Relaxed surfaces of Co4AlSi3 (R3)

Miller indices refer to the conventional cell with roughly a = 6.3 Å, c = 7.7 Å. A slab's termination, or an adsorbate's site, needn't be the most stable one. Unless it was free, the lattice is the bulk crystal's, which may come from another functional.

A (10-11) slab (6 Al, 24 Co and 18 Si atoms), relaxed in r2SCAN with the first 16 atoms held:
48
Lattice="6.2514 0 0 0.0119 6.2853 0 0 0 26.0421" pbc="T T F"
Co 0.016 1.005 11.445
Co 3.148 4.148 11.445
Si 2.135 0.092 11.465
Si 5.266 3.234 11.465
Si 1.596 2.642 12.31
Si 4.727 5.784 12.31
Co 3.837 1.648 12.358
Co 0.718 4.79 12.358
Co 1.538 0.77 13.598
Co 4.67 3.912 13.598
Si 5.658 1.659 13.718
Si 2.539 4.801 13.718
Al 3.127 2.278 14.531
Al 6.258 5.42 14.531
Co 3.996 0.062 14.597
Co 0.876 3.205 14.597
Si 5.338 3.057 7.122
Si 2.218 6.199 7.122
Co 0.053 0.898 7.157
Co 3.185 4.04 7.157
Si 1.587 2.52 7.738
Si 4.719 5.663 7.738
Co 3.797 1.514 7.908
Co 0.677 4.656 7.908
Co 1.585 0.705 9.22
Co 4.717 3.848 9.22
Si 5.662 1.597 9.276
Si 2.542 4.74 9.276
Al 3.142 2.23 10.069
Al 0.022 5.373 10.069
Co 3.999 0.012 10.162
Co 0.879 3.155 10.162
Si 2.143 0.146 15.932
Co 6.25 1.053 15.88
Si 5.275 3.288 15.932
Co 3.13 4.196 15.88
Si 1.6 2.693 16.748
Si 4.731 5.836 16.748
Co 3.822 1.721 16.766
Co 0.703 4.864 16.766
Co 1.528 0.814 18.02
Co 4.66 3.956 18.02
Si 5.588 1.674 18.305
Si 2.468 4.817 18.305
Co 3.944 0.13 18.829
Co 0.824 3.272 18.829
Al 3.063 2.384 19.028
Al 6.195 5.526 19.028

A (10-11) slab (6 Al, 24 Co and 18 Si atoms), relaxed in r2SCAN with the first 16 atoms held:
48
Lattice="6.2514 0 0 0.0119 6.2853 0 0 0 26.0856" pbc="T T F"
Co 1.538 0.77 11.445
Co 4.67 3.912 11.445
Si 5.658 1.659 11.565
Si 2.539 4.801 11.565
Co 3.996 0.062 12.444
Al 3.127 2.278 12.378
Co 0.876 3.205 12.444
Al 6.258 5.42 12.378
Si 2.135 0.154 13.747
Co 0.017 1.067 13.728
Si 5.267 3.296 13.747
Co 3.149 4.21 13.728
Co 3.838 1.71 14.64
Si 1.596 2.703 14.592
Co 0.718 4.852 14.64
Si 4.728 5.846 14.592
Co 1.499 0.721 7.146
Co 4.63 3.864 7.146
Si 5.636 1.701 7.176
Si 2.516 4.844 7.176
Al 3.128 2.237 7.791
Al 6.26 5.379 7.791
Co 4.034 0.062 8.067
Co 0.914 3.204 8.067
Si 2.135 0.098 9.293
Co 6.241 0.991 9.335
Si 5.266 3.241 9.293
Co 3.122 4.134 9.335
Si 1.601 2.637 10.149
Si 4.733 5.779 10.149
Co 3.842 1.654 10.201
Co 0.722 4.796 10.201
Co 1.562 0.836 15.88
Co 4.693 3.979 15.88
Si 5.66 1.726 16.016
Si 2.54 4.868 16.016
Co 3.998 0.134 16.816
Al 3.138 2.357 16.826
Co 0.879 3.277 16.816
Al 0.019 5.499 16.826
Co 0.058 1.177 18.15
Co 3.19 4.319 18.15
Si 2.175 0.22 18.304
Si 5.306 3.363 18.304
Co 3.819 1.721 19.008
Si 1.686 2.744 18.975
Co 0.699 4.863 19.008
Si 4.818 5.887 18.975

A (11-23) slab (12 Al, 48 Co and 36 Si atoms), relaxed in r2SCAN with the first 32 atoms held:
96
Lattice="8.8564 0 0 -0.0043 9.8805 0 0 0 24.5794" pbc="T T F"
Si 0.75 0 10.993
Si 5.179 0 10.993
Co 1.633 5.093 10.994
Co 6.062 5.093 10.994
Si 1.595 2.639 11.243
Si 6.023 2.639 11.243
Co 0.721 7.56 11.192
Co 5.15 7.56 11.192
Al 3.818 4.219 11.359
Al 8.246 4.219 11.359
Co 2.89 9.106 11.436
Co 7.318 9.106 11.436
Co 3.891 1.793 11.534
Co 8.319 1.793 11.534
Si 3.009 6.8 11.595
Si 7.437 6.8 11.595
Co 1.657 1.128 12.986
Co 6.086 1.128 12.986
Si 0.77 5.916 12.985
Si 5.198 5.916 12.985
Co 0.745 3.595 13.183
Co 5.174 3.595 13.183
Si 1.615 8.555 13.235
Si 6.043 8.555 13.235
Al 3.842 0.255 13.35
Al 8.27 0.255 13.35
Co 2.914 5.142 13.428
Co 7.342 5.142 13.428
Co 3.91 7.709 13.526
Co 8.339 7.709 13.526
Si 3.033 2.836 13.586
Si 7.461 2.836 13.586
Si 0.689 7.929 7.047
Si 5.117 7.929 7.047
Al 3.778 2.245 7.181
Al 8.206 2.245 7.181
Co 1.59 3.065 7.157
Co 6.019 3.065 7.157
Si 1.604 0.708 7.252
Si 6.032 0.708 7.252
Co 0.664 5.634 7.304
Co 5.092 5.634 7.304
Si 2.936 4.869 7.471
Si 7.364 4.869 7.471
Co 2.859 7.174 7.459
Co 7.287 7.174 7.459
Co 3.856 9.727 7.607
Co 8.285 9.727 7.607
Si 0.685 3.97 8.99
Si 5.113 3.97 8.99
Co 1.636 9.058 9.03
Co 6.065 9.058 9.03
Co 0.677 1.666 9.193
Co 5.105 1.666 9.193
Si 1.566 6.596 9.234
Si 5.994 6.596 9.234
Al 3.803 8.174 9.369
Al 8.231 8.174 9.369
Co 2.855 3.192 9.457
Co 7.283 3.192 9.457
Si 2.989 0.906 9.569
Si 7.417 0.906 9.569
Co 3.827 5.744 9.553
Co 8.255 5.744 9.553
Si 0.814 1.93 15.016
Si 5.243 1.93 15.016
Co 1.682 7.031 14.962
Co 6.11 7.031 14.962
Si 1.651 4.587 15.212
Si 6.079 4.587 15.212
Co 0.772 9.518 15.154
Co 5.2 9.518 15.154
Al 3.874 6.179 15.349
Al 8.302 6.179 15.349
Co 2.963 1.204 15.424
Co 7.391 1.204 15.424
Co 3.953 3.714 15.509
Co 8.381 3.714 15.509
Si 3.031 8.752 15.608
Si 7.459 8.752 15.608
Co 1.751 3.058 16.88
Co 6.179 3.058 16.88
Co 0.814 5.514 17.12
Co 5.242 5.514 17.12
Si 0.808 7.849 17.107
Si 5.237 7.849 17.107
Si 1.689 0.628 17.303
Si 6.117 0.628 17.303
Co 2.961 7.131 17.331
Co 7.389 7.131 17.331
Co 3.94 9.702 17.447
Co 8.368 9.702 17.447
Al 3.954 2.263 17.466
Al 8.382 2.263 17.466
Si 3.04 4.818 17.511
Si 7.468 4.818 17.511

A (01-12) slab (4 Al, 16 Co and 12 Si atoms, net moment 0.1 μB), relaxed in r2SCAN with the first 13 atoms held:
32
Lattice="4.4357 0 0 0.0006 6.2514 0 0 0 26.1945" pbc="T T F"
Si 0.767 2.146 10.757
Co 2.909 1.549 11.405
Co 0.76 0.028 11.67
Co 1.682 3.849 12.3
Si 3.041 5.669 12.292
Al 3.863 3.138 12.9
Si 1.647 1.607 13.295
Co 3.942 0.887 13.826
Si 0.811 5.278 13.899
Co 2.954 4.681 14.547
Co 0.804 3.16 14.813
Co 1.725 0.729 15.443
Si 3.085 2.55 15.435
Si 1.611 1.409 7.084
Co 3.849 0.885 7.605
Si 0.677 5.247 7.687
Co 2.869 4.725 8.255
Co 0.715 3.091 8.482
Si 2.982 2.554 9.016
Co 1.645 0.687 9.242
Al 3.819 0.013 9.783
Si 1.596 4.701 10.137
Co 3.882 3.987 10.67
Al 3.903 0.042 16.051
Si 1.684 4.728 16.394
Co 3.994 4.008 16.931
Si 0.838 2.113 17.179
Co 3.003 1.647 17.747
Co 0.827 6.179 17.954
Co 1.822 3.834 18.472
Si 3.059 5.723 18.513
Al 4.049 3.39 19.254

A (11-20) slab (4 Al, 16 Co and 12 Si atoms, net moment 0.2 μB), relaxed in r2SCAN with the first 13 atoms held:
32
Lattice="4.4357 0 0 -0.0878 6.2847 0 0 0 26.128" pbc="T T F"
Al 3.731 0.979 10.729
Co 0.584 5.351 10.747
Co 1.55 1.577 11.441
Co 3.766 3.194 11.602
Si 1.471 3.724 12.323
Co 2.734 5.614 12.269
Si 0.591 6.26 12.867
Si 2.909 1.582 13.261
Co 0.628 2.203 13.872
Al 3.687 4.116 13.854
Co 1.506 4.714 14.566
Co 3.81 0.045 14.727
Co 2.778 2.465 15.394
Si 2.885 1.685 7.101
Al 3.674 4.177 7.49
Co 0.649 2.248 7.672
Co 1.48 4.669 8.344
Co 3.793 0.077 8.474
Si 1.531 0.552 9.058
Co 2.767 2.509 9.236
Si 0.63 3.132 9.766
Si 2.877 4.754 10.098
Si 1.507 0.595 15.477
Si 0.625 3.087 16.022
Si 2.857 4.716 16.353
Co 0.565 5.323 16.883
Al 3.7 0.985 17.111
Co 1.502 1.536 17.686
Co 3.727 3.25 17.871
Si 1.496 3.638 18.491
Co 2.757 5.487 18.477
Si 0.572 6.091 19.019

A (3-1-21) slab (12 Al, 48 Co and 36 Si atoms), relaxed in r2SCAN with the first 32 atoms held:
96
Lattice="8.8564 0 0 -0.0917 9.9592 0 0 0 24.541" pbc="T T F"
Co 2.802 3.806 10.965
Co 7.231 3.806 10.965
Al 3.683 8.88 10.962
Al 8.111 8.88 10.962
Co 3.823 1.297 11.102
Co 8.251 1.297 11.102
Si 2.898 6.268 11.192
Si 7.326 6.268 11.192
Si 0.659 4.625 11.319
Si 5.087 4.625 11.319
Co 1.498 9.696 11.441
Co 5.926 9.696 11.441
Si 1.527 2.037 11.604
Si 5.955 2.037 11.604
Co 0.61 7.046 11.557
Co 5.038 7.046 11.557
Al 3.75 2.893 12.937
Al 8.178 2.893 12.937
Co 2.778 7.779 12.941
Co 7.207 7.779 12.941
Co 3.799 5.269 13.078
Co 8.227 5.269 13.078
Si 2.965 0.281 13.167
Si 7.394 0.281 13.167
Si 0.635 8.598 13.294
Si 5.063 8.598 13.294
Co 1.566 3.709 13.417
Co 5.994 3.709 13.417
Co 0.678 1.059 13.533
Co 5.106 1.059 13.533
Si 1.503 6.009 13.579
Si 5.932 6.009 13.579
Al 3.721 0.874 6.885
Al 8.149 0.874 6.885
Co 2.757 5.954 7.104
Co 7.185 5.954 7.104
Co 3.786 3.253 7.232
Co 8.214 3.253 7.232
Si 2.803 8.288 7.245
Si 7.232 8.288 7.245
Si 0.598 6.64 7.326
Si 5.027 6.64 7.326
Co 1.536 1.704 7.529
Co 5.964 1.704 7.529
Si 1.521 4.012 7.479
Si 5.949 4.012 7.479
Co 0.579 9.039 7.665
Co 5.007 9.039 7.665
Al 3.726 4.89 8.945
Al 8.154 4.89 8.945
Co 2.705 9.8 9.014
Co 7.133 9.8 9.014
Si 2.929 2.305 9.184
Si 7.357 2.305 9.184
Co 3.75 7.266 9.15
Co 8.179 7.266 9.15
Si 0.661 0.654 9.33
Si 5.09 0.654 9.33
Co 1.548 5.712 9.488
Co 5.976 5.712 9.488
Co 0.659 3.092 9.595
Co 5.087 3.092 9.595
Si 1.461 8.002 9.608
Si 5.89 8.002 9.608
Co 2.861 1.788 14.939
Co 7.289 1.788 14.939
Al 3.729 6.871 14.92
Al 8.157 6.871 14.92
Co 3.775 9.231 15.049
Co 8.203 9.231 15.049
Si 2.922 4.256 15.137
Si 7.35 4.256 15.137
Si 0.674 2.602 15.278
Si 5.103 2.602 15.278
Co 1.56 7.661 15.341
Co 5.988 7.661 15.341
Co 0.641 5.051 15.486
Co 5.069 5.051 15.486
Si 1.58 0.028 15.616
Si 6.008 0.028 15.616
Co 2.82 5.77 16.889
Co 7.248 5.77 16.889
Co 3.788 3.29 16.99
Co 8.216 3.29 16.99
Al 3.731 0.834 17.158
Al 8.16 0.834 17.158
Co 1.545 1.725 17.221
Co 5.973 1.725 17.221
Si 0.637 6.549 17.231
Si 5.065 6.549 17.231
Si 2.917 8.166 17.163
Si 7.345 8.166 17.163
Co 0.655 8.865 17.403
Co 5.083 8.865 17.403
Si 1.555 3.964 17.451
Si 5.983 3.964 17.451

A (2-1-13) slab (12 Al, 48 Co and 36 Si atoms), relaxed in r2SCAN with the first 40 atoms held:
96
Lattice="8.8732 0 0 0.0037 9.8659 0 0 0 27.0897" pbc="T T F"
Co 2.868 3.67 11.197
Co 7.305 3.67 11.197
Co 1.634 6.12 11.312
Co 6.071 6.12 11.312
Co 3.903 9.732 11.741
Co 8.34 9.732 11.741
Co 0.747 2.289 11.938
Co 5.184 2.289 11.938
Al 3.824 5.647 12.117
Al 8.261 5.647 12.117
Si 0.76 7.975 12.379
Si 5.196 7.975 12.379
Si 3.021 1.933 12.727
Si 7.458 1.933 12.727
Si 1.62 4.319 12.982
Si 6.056 4.319 12.982
Co 2.892 7.626 13.187
Co 7.329 7.626 13.187
Co 1.655 0.21 13.302
Co 6.091 0.21 13.302
Co 3.924 3.821 13.732
Co 8.36 3.821 13.732
Co 0.771 6.244 13.929
Co 5.208 6.244 13.929
Al 3.848 9.602 14.108
Al 8.285 9.602 14.108
Si 0.78 2.065 14.37
Si 5.217 2.065 14.37
Si 3.045 5.888 14.717
Si 7.482 5.888 14.717
Si 1.644 8.275 14.973
Si 6.08 8.275 14.973
Co 2.912 1.715 15.178
Co 7.349 1.715 15.178
Co 1.679 4.165 15.293
Co 6.115 4.165 15.293
Co 3.948 7.777 15.722
Co 8.384 7.777 15.722
Co 0.792 0.334 15.92
Co 5.228 0.334 15.92
Si 1.578 2.195 7.18
Si 6.015 2.195 7.18
Co 3.807 1.87 7.826
Co 8.244 1.87 7.826
Co 0.696 4.159 8.11
Co 5.132 4.159 8.11
Si 0.664 0.105 8.47
Si 5.1 0.105 8.47
Si 2.923 3.946 8.641
Si 7.36 3.946 8.641
Si 1.523 6.145 9.004
Si 5.96 6.145 9.004
Co 2.868 9.633 9.171
Co 7.305 9.633 9.171
Co 1.635 2.155 9.449
Co 6.072 2.155 9.449
Co 3.792 5.775 9.744
Co 8.229 5.775 9.744
Co 0.717 8.166 9.881
Co 5.154 8.166 9.881
Al 3.808 1.712 10.148
Al 8.244 1.712 10.148
Si 0.725 4.052 10.412
Si 5.162 4.052 10.412
Si 2.992 7.824 10.59
Si 7.428 7.824 10.59
Si 1.589 0.324 10.977
Si 6.026 0.324 10.977
Al 3.87 3.732 16.09
Al 8.307 3.732 16.09
Si 0.805 6.049 16.527
Si 5.241 6.049 16.527
Si 3.081 9.825 16.683
Si 7.517 9.825 16.683
Si 1.661 2.353 16.937
Si 6.098 2.353 16.937
Co 2.955 5.713 17.178
Co 7.391 5.713 17.178
Co 1.708 8.13 17.256
Co 6.145 8.13 17.256
Co 3.977 1.866 17.633
Co 8.414 1.866 17.633
Co 0.749 4.229 17.953
Co 5.185 4.229 17.953
Al 3.869 7.667 18.204
Al 8.305 7.667 18.204
Si 0.768 0.039 18.422
Si 5.204 0.039 18.422
Si 2.975 3.963 18.602
Si 7.411 3.963 18.602
Co 2.968 9.833 19.009
Co 7.405 9.833 19.009
Co 1.801 2.106 19.171
Co 6.237 2.106 19.171
Al 4.049 2.099 20.048
Al 8.486 2.099 20.048
